Relaxed structures from a DFT study of Rh on W's site in free-standing monolayer 2H-WS2

They can include metastable forms and reference structures, such as a clean host or a free molecule. Learned potentials proposed many of the starting structures, and made any amorphous part.

A slab (RhS72W35, charge -1, net moment 2 μB), relaxed in HSE06:
108
Lattice="18.9535 0 0 -9.4768 16.4142 0 0 0 19" pbc="T T F"
S 7.714 15.397 7.774
S 6.271 12.717 7.918
S 4.671 15.486 7.918
S 6.301 1.822 8.02
S 9.464 1.823 7.987
S 12.625 1.828 7.963
S 15.814 1.851 7.958
S 4.729 4.545 8.019
S -1.567 4.597 7.997
S 1.581 4.567 8.028
S 7.888 4.554 7.995
S 11.052 4.561 7.978
S 14.218 4.571 7.975
S -3.155 7.305 7.985
S 0.003 7.302 8.001
S 3.155 7.291 7.999
S 6.312 7.284 7.987
S 9.476 7.29 7.978
S 12.638 7.296 7.978
S -4.727 10.03 7.985
S -1.578 10.032 7.989
S 1.57 10.024 7.983
S 4.723 10.013 7.97
S 7.897 10.019 7.963
S 11.068 10.028 7.975
S 3.127 12.748 7.954
S -6.279 12.759 7.998
S -3.152 12.765 8.002
S -0.01 12.762 7.983
S 9.511 12.769 7.958
S -4.73 15.499 8.029
S -1.585 15.5 7.999
S 1.557 15.498 7.97
S -0.019 1.822 8.123
S 3.132 1.808 8.081
S -7.907 15.487 8.125
W 7.861 13.661 9.42
W 6.285 16.39 9.419
W 11.054 2.735 9.533
W 14.212 2.734 9.518
W -3.163 5.489 9.546
W 9.477 5.471 9.54
W 12.635 5.472 9.534
W -4.738 8.207 9.541
W 4.738 8.209 9.545
W 7.896 8.205 9.532
W 11.056 8.206 9.534
W -6.304 10.93 9.546
W 0.001 10.943 9.546
W 3.152 10.939 9.53
W 6.305 10.931 9.514
W 9.474 10.94 9.518
W 1.574 13.674 9.53
W 4.718 13.666 9.485
W 0.002 16.412 9.545
W 3.143 16.408 9.514
W 4.739 2.736 9.594
W 7.898 2.735 9.558
W -1.611 2.808 9.576
W 1.559 2.801 9.634
W 0.003 5.499 9.576
W 3.164 5.488 9.575
W 6.317 5.471 9.557
W -1.58 8.216 9.552
W 1.58 8.217 9.555
W -3.151 10.937 9.552
W -7.851 13.615 9.576
W -4.713 13.667 9.577
W -1.57 13.674 9.556
W -6.27 16.363 9.635
W -3.142 16.41 9.576
Rh 0.439 0.253 9.796
S 7.974 15.546 10.882
S 6.319 12.783 11.034
S 4.753 15.494 11.034
S 6.335 1.825 11.133
S 9.489 1.823 11.103
S 12.64 1.816 11.078
S 15.781 1.771 11.05
S 14.209 4.55 11.089
S -1.602 4.614 11.137
S 4.748 4.574 11.132
S 7.906 4.564 11.109
S 11.059 4.557 11.092
S -3.167 7.306 11.106
S -0.002 7.325 11.122
S 3.166 7.321 11.118
S 6.324 7.305 11.102
S 9.477 7.298 11.092
S 12.631 7.292 11.093
S -4.733 10.018 11.106
S -1.574 10.034 11.111
S 1.585 10.043 11.105
S 4.74 10.042 11.09
S 7.893 10.037 11.078
S 11.045 10.03 11.089
S -6.282 12.72 11.137
S -3.134 12.749 11.122
S 0.014 12.764 11.105
S 3.166 12.77 11.077
S 9.425 12.78 11.051
S -1.553 15.496 11.119
S 1.59 15.497 11.09
S 3.171 1.83 11.166
S -0.026 1.98 11.226
S 1.589 4.63 11.16
S -7.775 15.401 11.226
S -4.672 15.474 11.161

A slab (RhS72W35, charge -1), relaxed in HSE06:
108
Lattice="18.9535 0 0 -9.4768 16.4142 0 0 0 19" pbc="T T F"
S 7.715 15.397 7.771
S 15.812 1.852 7.95
S 6.266 12.713 7.912
S 9.51 12.767 7.95
S 4.666 15.484 7.912
S 6.303 1.823 8.017
S 9.464 1.823 7.984
S 12.622 1.826 7.957
S 4.73 4.547 8.017
S -1.566 4.588 7.995
S 1.584 4.571 8.024
S 7.889 4.554 7.992
S 11.051 4.56 7.974
S 14.216 4.567 7.97
S -3.156 7.301 7.981
S 0.001 7.3 7.997
S 3.154 7.292 7.996
S 6.311 7.284 7.984
S 9.475 7.29 7.974
S 12.636 7.295 7.973
S -4.732 10.03 7.981
S -1.581 10.03 7.985
S 1.568 10.023 7.98
S 4.72 10.013 7.966
S 7.892 10.018 7.957
S 11.064 10.028 7.97
S 3.124 12.747 7.95
S -6.286 12.764 7.995
S -3.154 12.765 7.997
S -0.013 12.76 7.98
S -4.726 15.5 8.025
S -1.584 15.5 7.996
S 1.555 15.496 7.966
S -0.005 1.831 8.112
S 3.137 1.811 8.08
S -7.893 15.494 8.112
W 7.859 13.665 9.41
W 6.287 16.387 9.41
W 11.055 2.734 9.529
W 14.208 2.729 9.512
W -3.163 5.483 9.541
W 9.477 5.471 9.536
W 12.634 5.471 9.529
W -1.583 8.213 9.547
W 4.736 8.21 9.542
W 7.896 8.206 9.529
W 11.056 8.206 9.529
W 14.213 8.206 9.536
W -6.31 10.933 9.541
W -3.155 10.936 9.547
W -0.003 10.941 9.542
W 3.15 10.939 9.527
W 6.303 10.93 9.509
W 9.468 10.94 9.512
W 1.572 13.672 9.527
W 4.714 13.664 9.48
W 0.002 16.411 9.542
W 3.14 16.408 9.51
W 4.743 2.738 9.592
W 7.899 2.735 9.555
W -1.612 2.792 9.566
W 1.563 2.808 9.632
W 0.004 5.497 9.572
W 3.165 5.49 9.573
W 6.318 5.473 9.555
W 1.578 8.216 9.552
W -7.865 13.621 9.566
W -4.714 13.669 9.572
W -1.573 13.673 9.552
W -6.263 16.364 9.632
W -3.139 16.41 9.573
Rh 0.468 0.27 9.79
S 8.006 15.565 10.837
S 15.782 1.773 11.045
S 6.318 12.783 11.029
S 9.427 12.78 11.046
S 4.753 15.494 11.029
S 6.338 1.825 11.13
S 9.49 1.823 11.099
S 12.638 1.814 11.075
S 14.208 4.546 11.083
S -1.601 4.601 11.125
S 4.75 4.576 11.13
S 7.907 4.565 11.106
S 11.06 4.557 11.088
S -3.169 7.301 11.1
S -0.005 7.323 11.118
S 3.166 7.323 11.116
S 6.324 7.307 11.099
S 9.477 7.299 11.088
S 12.63 7.292 11.089
S -4.738 10.019 11.1
S -1.578 10.032 11.106
S 1.582 10.042 11.101
S 4.738 10.042 11.087
S 7.89 10.038 11.075
S 11.041 10.031 11.083
S -6.293 12.727 11.126
S -3.138 12.748 11.118
S 0.011 12.763 11.101
S 3.164 12.77 11.074
S -1.552 15.494 11.116
S 1.589 15.496 11.087
S 3.175 1.833 11.163
S -0.019 1.986 11.229
S 1.59 4.635 11.159
S -7.766 15.405 11.229
S -4.668 15.473 11.159

A slab (RhS72W35, charge -2, net moment 1 μB), relaxed in r2SCAN+rVV10:
108
Lattice="19.0199 0 0 -9.5099 16.4717 0 0 0 19" pbc="T T F"
S -6.279 12.768 7.848
S 6.271 12.761 7.845
S 9.509 12.801 7.847
S -7.767 15.51 7.785
S 7.751 15.496 7.774
S 6.339 1.84 7.926
S 9.511 1.833 7.921
S 12.685 1.839 7.926
S 4.749 4.582 7.934
S 7.924 4.574 7.921
S 11.099 4.573 7.921
S 14.274 4.578 7.934
S -3.158 7.31 7.923
S -0.001 7.307 7.936
S 3.156 7.31 7.921
S 6.333 7.312 7.909
S 9.511 7.312 7.903
S 12.688 7.311 7.91
S -4.733 10.045 7.893
S 4.729 10.043 7.891
S -1.577 10.053 7.908
S 1.573 10.052 7.907
S 7.916 10.052 7.877
S 11.104 10.053 7.879
S -3.143 12.8 7.892
S -0.003 12.803 7.902
S 3.137 12.797 7.89
S 4.692 15.547 7.872
S -4.699 15.552 7.873
S -1.574 15.558 7.909
S 1.57 15.557 7.908
S 3.15 1.876 7.956
S 15.88 1.869 7.959
S -1.569 4.556 7.98
S 1.571 4.556 7.98
S 0.004 1.685 8.168
Rh 9.496 15.85 9.239
W 3.272 0.022 9.447
W 15.748 0.007 9.443
W -6.324 10.969 9.44
W 6.32 10.965 9.438
W 9.509 10.983 9.419
W -7.841 13.715 9.381
W -4.733 13.713 9.441
W 4.726 13.708 9.439
W 7.834 13.708 9.378
W 7.929 2.746 9.484
W 11.094 2.744 9.484
W 4.76 2.758 9.5
W 14.265 2.753 9.5
W -3.169 5.504 9.504
W 0.001 5.508 9.533
W 3.169 5.506 9.503
W 6.342 5.495 9.484
W 9.511 5.491 9.476
W 12.68 5.493 9.484
W -4.749 8.235 9.472
W -1.583 8.241 9.487
W 1.582 8.24 9.486
W 4.748 8.234 9.471
W 7.923 8.238 9.457
W 11.097 8.238 9.458
W -3.161 10.975 9.462
W -0.002 10.978 9.471
W 3.157 10.973 9.46
W -1.577 13.722 9.466
W 1.573 13.721 9.466
W -3.156 16.461 9.473
W -0.001 16.469 9.478
W 3.154 16.46 9.472
W -1.58 2.767 9.595
W 1.596 2.766 9.594
S 9.507 12.844 10.934
S -7.911 15.58 10.893
S 7.894 15.562 10.901
S 6.353 1.823 11.046
S 9.511 1.827 11.045
S 12.672 1.821 11.046
S 7.93 4.58 11.043
S 11.092 4.579 11.043
S 6.346 7.335 11.032
S 9.51 7.334 11.024
S 12.675 7.333 11.033
S -4.755 10.071 11.022
S -1.587 10.075 11.038
S 1.583 10.074 11.038
S 4.751 10.068 11.021
S 7.931 10.084 10.998
S 11.087 10.085 10.998
S -6.331 12.805 10.994
S -3.166 12.806 11.019
S -0.002 12.807 11.033
S 3.161 12.803 11.019
S 6.324 12.799 10.992
S -4.73 15.528 11.033
S -1.58 15.547 11.038
S 1.577 15.546 11.038
S 4.724 15.523 11.03
S 3.202 1.811 11.069
S 15.83 1.803 11.064
S -1.602 4.627 11.102
S 1.604 4.627 11.102
S 4.767 4.589 11.059
S 14.256 4.585 11.06
S -3.175 7.339 11.051
S 3.174 7.34 11.051
S 0 7.351 11.067
S 0.004 1.996 11.226

A slab (RhS72W35, charge -2, net moment 1 μB), relaxed in HSE06:
108
Lattice="18.9535 0 0 -9.4768 16.4142 0 0 0 19" pbc="T T F"
S 7.694 15.414 7.767
S -7.767 15.486 7.818
S 6.328 1.836 7.938
S 9.485 1.827 7.931
S 12.648 1.83 7.934
S 4.742 4.575 7.946
S 7.904 4.561 7.932
S 11.068 4.557 7.932
S 14.232 4.557 7.945
S -3.146 7.284 7.936
S 0 7.279 7.949
S 3.147 7.285 7.933
S 6.315 7.289 7.92
S 9.483 7.288 7.914
S 12.648 7.286 7.922
S -4.722 10.016 7.907
S -1.577 10.018 7.92
S 1.562 10.014 7.919
S 4.708 10.002 7.901
S 7.889 10.016 7.887
S 11.066 10.021 7.891
S -6.268 12.738 7.863
S 3.115 12.745 7.898
S 6.235 12.702 7.851
S -3.141 12.76 7.906
S -0.01 12.757 7.913
S 9.475 12.759 7.858
S -4.69 15.508 7.885
S -1.571 15.504 7.919
S 1.559 15.499 7.917
S 4.662 15.483 7.88
S 3.164 1.888 7.962
S 15.845 1.853 7.972
S -1.555 4.537 7.992
S 1.576 4.541 7.992
S 0.025 1.678 8.18
Rh 9.411 15.815 9.234
W -6.307 10.94 9.448
W 6.293 10.919 9.442
W 9.474 10.946 9.425
W 4.698 13.65 9.441
W 7.794 13.643 9.378
W -7.828 13.683 9.39
W -4.725 13.675 9.449
W 6.219 16.394 9.44
W 3.263 0.052 9.455
W 7.912 2.739 9.491
W 11.064 2.734 9.489
W 14.225 2.735 9.504
W 4.76 2.757 9.508
W -3.153 5.481 9.51
W 0.006 5.486 9.54
W 3.164 5.491 9.512
W 6.33 5.481 9.491
W 9.486 5.474 9.483
W 12.643 5.472 9.49
W -4.733 8.208 9.48
W -1.577 8.211 9.495
W 1.577 8.21 9.494
W 4.732 8.204 9.478
W 7.9 8.211 9.463
W 11.062 8.211 9.465
W -3.154 10.94 9.47
W -0.007 10.939 9.478
W 3.141 10.931 9.466
W -1.576 13.677 9.473
W 1.562 13.67 9.471
W -3.144 16.405 9.48
W -0.001 16.412 9.484
W 3.136 16.401 9.476
W -1.548 2.755 9.602
W 1.629 2.759 9.601
S 9.467 12.804 10.933
S 7.843 15.477 10.906
S -7.92 15.566 10.871
S 6.344 1.819 11.048
S 9.486 1.821 11.046
S 12.636 1.811 11.046
S 7.912 4.567 11.045
S 11.062 4.562 11.044
S 6.329 7.312 11.035
S 9.482 7.309 11.026
S 12.634 7.307 11.035
S -4.743 10.04 11.024
S -1.585 10.04 11.041
S 1.574 10.038 11.04
S 4.731 10.03 11.023
S 7.903 10.049 10.999
S 11.047 10.053 11.001
S 6.289 12.743 10.991
S -6.321 12.776 10.997
S -3.163 12.767 11.022
S -0.008 12.762 11.035
S 3.142 12.753 11.021
S -4.72 15.485 11.036
S -1.575 15.494 11.041
S 1.568 15.489 11.038
S 4.7 15.461 11.024
S 3.219 1.82 11.08
S 15.793 1.781 11.056
S -1.588 4.608 11.103
S 1.609 4.612 11.107
S 4.761 4.583 11.063
S 14.214 4.56 11.059
S -3.163 7.312 11.053
S 0.001 7.323 11.069
S 3.165 7.316 11.056
S 0.023 1.997 11.233

A slab (RhS72W35, charge +2, net moment 1 μB), relaxed in HSE06:
108
Lattice="18.9535 0 0 -9.4768 16.4142 0 0 0 19" pbc="T T F"
S 7.772 15.43 7.877
S -0.003 1.822 8.044
S 3.152 1.82 8.014
S 6.318 1.828 7.991
S 9.476 1.828 7.981
S 12.636 1.83 7.973
S 15.811 1.824 7.973
S -1.573 4.587 7.985
S 1.583 4.57 7.994
S 4.742 4.557 7.991
S 7.9 4.561 7.983
S 11.058 4.562 7.979
S 14.218 4.563 7.977
S -3.158 7.3 7.985
S 0.003 7.303 7.988
S 3.162 7.294 7.987
S 6.321 7.292 7.981
S 9.48 7.295 7.979
S 12.637 7.296 7.98
S -4.734 10.029 7.985
S -1.578 10.031 7.986
S 1.577 10.028 7.983
S 4.735 10.022 7.977
S 7.903 10.028 7.973
S 11.061 10.031 7.977
S 6.286 12.74 7.955
S -6.29 12.758 7.985
S -3.151 12.765 7.987
S -0.003 12.766 7.983
S 3.142 12.757 7.971
S 9.485 12.78 7.972
S -7.9 15.5 8.044
S -4.727 15.5 7.993
S -1.579 15.505 7.987
S 1.57 15.503 7.977
S 4.7 15.488 7.955
W 9.478 0.005 9.542
W 12.63 0.004 9.531
W 7.902 2.739 9.545
W 11.059 2.738 9.537
W 14.222 2.734 9.531
W -1.569 2.771 9.541
W -3.163 5.475 9.544
W 6.323 5.473 9.545
W 9.48 5.473 9.54
W 12.638 5.472 9.539
W -4.74 8.206 9.543
W -1.579 8.21 9.547
W 1.583 8.21 9.547
W 4.744 8.205 9.542
W 7.901 8.208 9.537
W 11.058 8.209 9.539
W -6.316 10.937 9.544
W -3.156 10.942 9.547
W 0.001 10.943 9.545
W 3.158 10.94 9.538
W 6.318 10.935 9.531
W 9.479 10.949 9.531
W -7.861 13.67 9.541
W -1.575 13.68 9.547
W 1.577 13.679 9.538
W 4.724 13.67 9.523
W 7.858 13.668 9.501
W 6.289 16.385 9.501
W 6.326 0.005 9.552
Rh 0.118 0.067 9.647
W 4.743 2.738 9.557
W 1.58 2.769 9.573
W 0.005 5.486 9.553
W 3.168 5.475 9.552
W -4.723 13.675 9.552
W -6.289 16.398 9.573
S 7.901 15.504 11.011
S 3.168 1.828 11.123
S 6.329 1.829 11.112
S 9.484 1.828 11.102
S 12.642 1.826 11.093
S 15.805 1.801 11.075
S 0.002 1.871 11.12
S -1.581 4.58 11.111
S 1.587 4.591 11.123
S 4.749 4.566 11.112
S 7.905 4.564 11.104
S 11.059 4.56 11.099
S 14.214 4.554 11.099
S -3.162 7.298 11.105
S 0.002 7.308 11.111
S 3.167 7.303 11.107
S 6.326 7.299 11.102
S 9.479 7.297 11.099
S 12.634 7.294 11.101
S -4.737 10.027 11.105
S -1.577 10.032 11.107
S 1.583 10.034 11.104
S 4.742 10.031 11.097
S 7.903 10.035 11.093
S 11.051 10.032 11.099
S -6.301 12.754 11.111
S -3.147 12.762 11.111
S 0.005 12.768 11.104
S 3.156 12.765 11.095
S 6.304 12.762 11.083
S 9.463 12.786 11.075
S -7.855 15.48 11.121
S -4.707 15.493 11.123
S -1.569 15.505 11.107
S 1.582 15.505 11.097
S 4.728 15.492 11.083

A slab (RhS72W35, charge +1), relaxed in HSE06:
108
Lattice="18.9535 0 0 -9.4768 16.4142 0 0 0 19" pbc="T T F"
S 7.636 15.351 7.757
S 6.316 1.832 8.047
S 9.474 1.829 8.02
S 12.636 1.83 7.994
S 15.837 1.827 7.979
S -1.557 4.58 8.036
S 4.743 4.556 8.047
S 7.9 4.562 8.025
S 11.06 4.564 8.009
S 14.227 4.564 8.003
S -3.153 7.299 8.021
S 0.004 7.296 8.034
S 3.158 7.289 8.033
S 6.32 7.29 8.019
S 9.482 7.297 8.008
S 12.641 7.298 8.009
S -4.732 10.035 8.02
S -1.582 10.03 8.026
S 1.566 10.02 8.021
S 4.719 10.008 8.005
S 7.902 10.028 7.993
S 11.065 10.04 8.002
S 3.114 12.741 7.989
S 6.247 12.699 7.952
S -6.289 12.777 8.034
S -3.156 12.771 8.033
S -0.017 12.762 8.021
S 9.5 12.803 7.976
S -1.585 15.506 8.033
S 1.55 15.498 8.006
S 4.647 15.477 7.953
S 0.015 1.801 8.137
S 3.156 1.824 8.096
S 1.592 4.561 8.058
S -7.911 15.527 8.135
S -4.732 15.514 8.057
W 7.828 13.68 9.437
W 6.285 16.356 9.442
W 12.615 -0.001 9.549
W 14.233 2.726 9.545
W 6.306 10.925 9.549
W 9.476 10.964 9.543
W 4.702 13.658 9.52
W 6.334 0.008 9.606
W 9.477 0.004 9.58
W 4.754 2.746 9.622
W 7.909 2.743 9.59
W 11.065 2.739 9.566
W -1.548 2.762 9.592
W -3.16 5.474 9.578
W 0.011 5.488 9.606
W 3.173 5.482 9.607
W 6.33 5.479 9.59
W 9.486 5.478 9.573
W 12.644 5.471 9.566
W -4.738 8.208 9.574
W -1.58 8.209 9.587
W 1.58 8.209 9.591
W 4.742 8.206 9.58
W 7.904 8.214 9.565
W 11.059 8.215 9.565
W -6.317 10.942 9.576
W -3.158 10.943 9.586
W -0.004 10.941 9.584
W 3.148 10.936 9.568
W -7.858 13.694 9.589
W -4.719 13.681 9.604
W -1.578 13.679 9.591
W 1.567 13.674 9.568
W 1.589 2.779 9.658
W -6.277 16.402 9.657
Rh 0.269 0.157 9.826
S 7.903 15.506 10.949
S 9.498 1.831 11.138
S 12.655 1.821 11.111
S 15.812 1.755 11.07
S 14.219 4.539 11.121
S 7.917 4.572 11.144
S 11.069 4.561 11.127
S -3.166 7.296 11.139
S 6.334 7.311 11.138
S 9.484 7.306 11.126
S 12.633 7.295 11.127
S -4.742 10.026 11.138
S -1.581 10.031 11.146
S 1.58 10.037 11.142
S 4.739 10.036 11.127
S 7.905 10.05 11.11
S 11.039 10.046 11.119
S -6.304 12.748 11.149
S 0.004 12.766 11.142
S 3.156 12.765 11.118
S 6.306 12.773 11.065
S 9.425 12.818 11.067
S 1.584 15.501 11.128
S 4.737 15.489 11.066
S 3.191 1.843 11.2
S 6.347 1.834 11.166
S 0.009 1.94 11.243
S -1.589 4.582 11.151
S 1.597 4.616 11.187
S 4.761 4.58 11.166
S -0.001 7.313 11.157
S 3.17 7.314 11.153
S -3.145 12.758 11.156
S -7.793 15.453 11.241
S -4.683 15.49 11.186
S -1.559 15.503 11.153

A slab (RhS72W35, charge +1), relaxed in HSE06:
108
Lattice="18.9535 0 0 -9.4768 16.4142 0 0 0 19" pbc="T T F"
S 6.312 1.821 7.94
S 9.46 1.828 7.941
S 12.594 1.836 7.941
S 15.705 1.875 7.921
S 1.557 4.537 7.938
S 4.727 4.548 7.943
S -1.599 4.553 7.927
S 7.883 4.564 7.942
S 11.033 4.573 7.941
S 14.184 4.59 7.941
S -3.161 7.291 7.94
S -0.001 7.28 7.945
S 3.156 7.283 7.944
S 6.312 7.299 7.941
S 9.465 7.306 7.942
S 12.623 7.307 7.941
S -4.722 10.016 7.94
S -1.564 10.018 7.941
S 1.591 10.024 7.941
S 4.748 10.039 7.944
S 7.901 10.047 7.943
S 11.055 10.038 7.94
S -6.262 12.727 7.936
S -3.123 12.745 7.936
S 0.019 12.759 7.941
S 3.171 12.775 7.945
S 6.326 12.798 7.938
S -7.762 15.424 7.919
S -4.677 15.473 7.935
S -1.558 15.495 7.94
S 1.582 15.506 7.939
S 4.735 15.521 7.927
S -0.057 1.714 8.028
S 3.138 1.8 7.95
S 9.487 12.797 7.951
S 7.964 15.606 8.028
W 9.482 0.002 9.501
W 12.627 0.006 9.501
W 15.721 0.102 9.501
W 1.543 2.727 9.5
W 4.727 2.721 9.5
W 7.882 2.738 9.501
W 11.027 2.749 9.501
W 17.249 2.749 9.5
W 14.16 2.768 9.501
W -0.014 5.45 9.5
W 3.145 5.451 9.5
W 6.305 5.473 9.5
W 9.459 5.481 9.501
W 12.609 5.49 9.501
W 15.785 5.475 9.501
W -1.579 8.196 9.5
W 1.581 8.198 9.5
W 4.738 8.207 9.5
W 7.889 8.218 9.5
W 11.047 8.219 9.501
W 14.216 8.201 9.501
W -6.301 10.922 9.501
W -3.14 10.928 9.501
W 0.014 10.934 9.5
W 3.167 10.946 9.5
W 6.329 10.965 9.5
W 9.484 10.96 9.5
W -7.818 13.65 9.5
W -4.691 13.651 9.5
W -1.558 13.669 9.5
W 1.589 13.684 9.5
W 4.75 13.701 9.5
W 7.886 13.714 9.5
Rh -9.233 16.274 9.5
W -6.254 16.36 9.5
W -3.132 16.41 9.5
S -0.055 1.715 10.972
S 3.138 1.8 11.049
S 9.487 12.797 11.05
S 7.964 15.606 10.972
S 6.311 1.821 11.061
S 9.459 1.828 11.061
S 12.594 1.835 11.061
S 15.706 1.875 11.081
S 1.558 4.537 11.062
S 4.726 4.548 11.057
S -1.597 4.553 11.074
S 7.882 4.564 11.059
S 11.033 4.573 11.062
S 14.184 4.59 11.061
S -3.16 7.291 11.062
S 0 7.28 11.056
S 3.157 7.283 11.055
S 6.311 7.299 11.06
S 9.464 7.306 11.059
S 12.623 7.308 11.061
S -4.722 10.016 11.061
S -1.564 10.018 11.06
S 1.591 10.024 11.059
S 4.747 10.039 11.056
S 7.901 10.047 11.057
S 11.055 10.038 11.061
S -6.262 12.728 11.065
S -3.123 12.746 11.065
S 0.019 12.759 11.06
S 3.171 12.774 11.056
S 6.326 12.797 11.062
S -7.762 15.424 11.081
S -4.677 15.473 11.065
S -1.559 15.495 11.061
S 1.582 15.505 11.062
S 4.735 15.521 11.074

A slab (RhS72W35, net moment 1 μB), relaxed in HSE06:
108
Lattice="18.9535 0 0 -9.4768 16.4142 0 0 0 19" pbc="T T F"
S 7.657 15.406 7.74
S 12.606 1.834 7.947
S 15.783 1.86 7.924
S 3.118 12.743 7.945
S 6.261 12.724 7.912
S 4.636 15.485 7.898
S 6.311 1.826 8.013
S 9.46 1.829 7.979
S 1.578 4.53 8.015
S 4.734 4.545 8.01
S -1.57 4.57 7.979
S 7.888 4.564 7.987
S 11.044 4.573 7.966
S 14.206 4.58 7.958
S -3.157 7.297 7.974
S 0.002 7.281 7.991
S 3.153 7.277 7.99
S 6.314 7.294 7.979
S 9.473 7.307 7.969
S 12.63 7.31 7.967
S -4.728 10.033 7.979
S -1.578 10.021 7.982
S 1.568 10.013 7.976
S 4.722 10.013 7.963
S 7.903 10.044 7.956
S 11.061 10.053 7.966
S -6.277 12.773 8.009
S -3.144 12.761 7.995
S -0.012 12.755 7.978
S 9.509 12.831 7.956
S -4.698 15.498 8.026
S -1.578 15.499 7.995
S 1.545 15.496 7.96
S -0.028 1.733 8.115
S 3.154 1.802 8.068
S -7.825 15.506 8.091
W 7.833 13.719 9.407
W 6.244 16.405 9.392
W 9.478 0.002 9.54
W 12.603 0.001 9.502
W 11.047 2.745 9.522
W 14.194 2.741 9.498
W 17.331 2.766 9.543
W 6.319 5.48 9.55
W 9.474 5.485 9.531
W 12.627 5.483 9.521
W 15.788 5.474 9.53
W -4.74 8.207 9.531
W -1.581 8.2 9.541
W 1.578 8.2 9.545
W 4.736 8.206 9.536
W 7.897 8.224 9.524
W 11.051 8.226 9.525
W -6.309 10.935 9.54
W -3.149 10.933 9.547
W 0.001 10.933 9.54
W 3.149 10.935 9.522
W 6.305 10.94 9.506
W 9.476 10.98 9.509
W 1.57 13.672 9.524
W 4.704 13.67 9.474
W 6.352 0.001 9.575
W 1.563 2.748 9.611
W 4.749 2.737 9.588
W 7.9 2.744 9.553
W 0 5.466 9.558
W 3.159 5.468 9.564
W -7.834 13.698 9.573
W -4.694 13.667 9.575
W -1.567 13.67 9.553
W -6.233 16.373 9.637
Rh 0.427 0.08 9.786
S 7.932 15.568 10.87
S 15.76 1.782 11.03
S 6.31 12.794 11.02
S 9.422 12.836 11.036
S 4.731 15.5 11.023
S 6.345 1.833 11.132
S 9.489 1.832 11.097
S 12.629 1.825 11.067
S -1.602 4.571 11.112
S 1.58 4.585 11.138
S 4.749 4.577 11.124
S 7.907 4.577 11.103
S 11.055 4.569 11.083
S 14.2 4.554 11.074
S -3.168 7.291 11.093
S -0.004 7.296 11.107
S 3.162 7.304 11.107
S 6.325 7.315 11.095
S 9.475 7.315 11.084
S 12.625 7.303 11.083
S -4.734 10.017 11.098
S -1.573 10.018 11.103
S 1.583 10.029 11.096
S 4.738 10.041 11.081
S 7.899 10.063 11.069
S 11.037 10.053 11.082
S -6.281 12.729 11.118
S -3.125 12.741 11.122
S 0.016 12.756 11.1
S 3.161 12.767 11.07
S -1.542 15.494 11.117
S 1.585 15.498 11.085
S 3.181 1.835 11.162
S -0.024 1.877 11.167
S -4.639 15.473 11.164
S -7.705 15.404 11.26

A slab (RhS72W35, charge -2, net moment 1 μB), relaxed in HSE06:
108
Lattice="18.9535 0 0 -9.4768 16.4142 0 0 0 19" pbc="T T F"
S 7.759 15.399 7.768
S 12.633 1.827 7.942
S 15.828 1.849 7.945
S 4.722 10.018 7.945
S 7.887 10.003 7.938
S 6.285 12.718 7.894
S 9.508 12.719 7.921
S 3.133 12.755 7.931
S 1.562 15.5 7.948
S 4.691 15.489 7.898
S 6.293 1.823 8
S 9.464 1.822 7.966
S 4.724 4.548 8.001
S -1.565 4.616 7.976
S 1.583 4.598 8.009
S 7.886 4.55 7.974
S 11.055 4.556 7.957
S 14.224 4.568 7.955
S -3.155 7.314 7.963
S 0.002 7.319 7.98
S 3.154 7.305 7.978
S 6.307 7.28 7.966
S 9.476 7.282 7.955
S 12.641 7.291 7.955
S -4.731 10.034 7.96
S -1.581 10.042 7.965
S 1.569 10.035 7.96
S 11.071 10.013 7.952
S -6.295 12.761 7.964
S -3.162 12.772 7.979
S -0.012 12.769 7.959
S -4.748 15.503 8.002
S -1.591 15.504 7.976
S 3.121 1.816 8.066
S -0.008 1.886 8.093
S -7.966 15.492 8.128
W 7.901 13.627 9.4
W 6.315 16.38 9.399
W 7.895 2.731 9.536
W 11.057 2.731 9.511
W 14.219 2.73 9.497
W -3.161 5.5 9.525
W 6.314 5.469 9.537
W 9.477 5.465 9.518
W 12.639 5.468 9.512
W -4.739 8.212 9.517
W -1.582 8.229 9.53
W 1.579 8.231 9.534
W 4.737 8.216 9.523
W 7.893 8.194 9.509
W 11.059 8.195 9.51
W -6.304 10.937 9.52
W -3.157 10.943 9.527
W 3.154 10.946 9.506
W 6.302 10.932 9.489
W 9.468 10.916 9.493
W -0.002 10.953 9.522
W 11.062 13.565 9.544
W -1.576 13.678 9.531
W 1.575 13.677 9.506
W 4.727 13.669 9.461
W 0.001 16.412 9.521
W 3.152 16.407 9.491
W 4.733 2.739 9.574
W -1.613 2.834 9.56
W 1.556 2.844 9.621
W 0.003 5.523 9.559
W 3.165 5.506 9.557
W -4.73 13.672 9.551
W -6.287 16.354 9.609
W -3.152 16.409 9.552
Rh 0.485 0.358 9.764
S 8.034 15.557 10.821
S 15.793 1.768 11.029
S 9.422 12.733 11.039
S 6.331 12.783 11.009
S 4.769 15.495 11.009
S 3.163 1.831 11.141
S 6.329 1.822 11.109
S 9.489 1.821 11.079
S 12.645 1.813 11.056
S 14.214 4.548 11.067
S -1.603 4.637 11.12
S 4.745 4.576 11.113
S 7.905 4.56 11.086
S 11.062 4.553 11.069
S 1.591 4.665 11.148
S -3.168 7.317 11.083
S -0.004 7.346 11.103
S 3.167 7.338 11.099
S 6.32 7.303 11.08
S 9.477 7.291 11.069
S 12.635 7.289 11.07
S -4.737 10.025 11.081
S -1.578 10.047 11.087
S 4.739 10.049 11.068
S 7.884 10.022 11.054
S 11.049 10.018 11.062
S 1.584 10.057 11.082
S -6.301 12.724 11.115
S -3.146 12.757 11.094
S 0.011 12.773 11.08
S 3.172 12.777 11.052
S -4.69 15.476 11.137
S -1.56 15.498 11.093
S 1.594 15.499 11.065
S -0.027 2.046 11.232
S -7.819 15.4 11.181
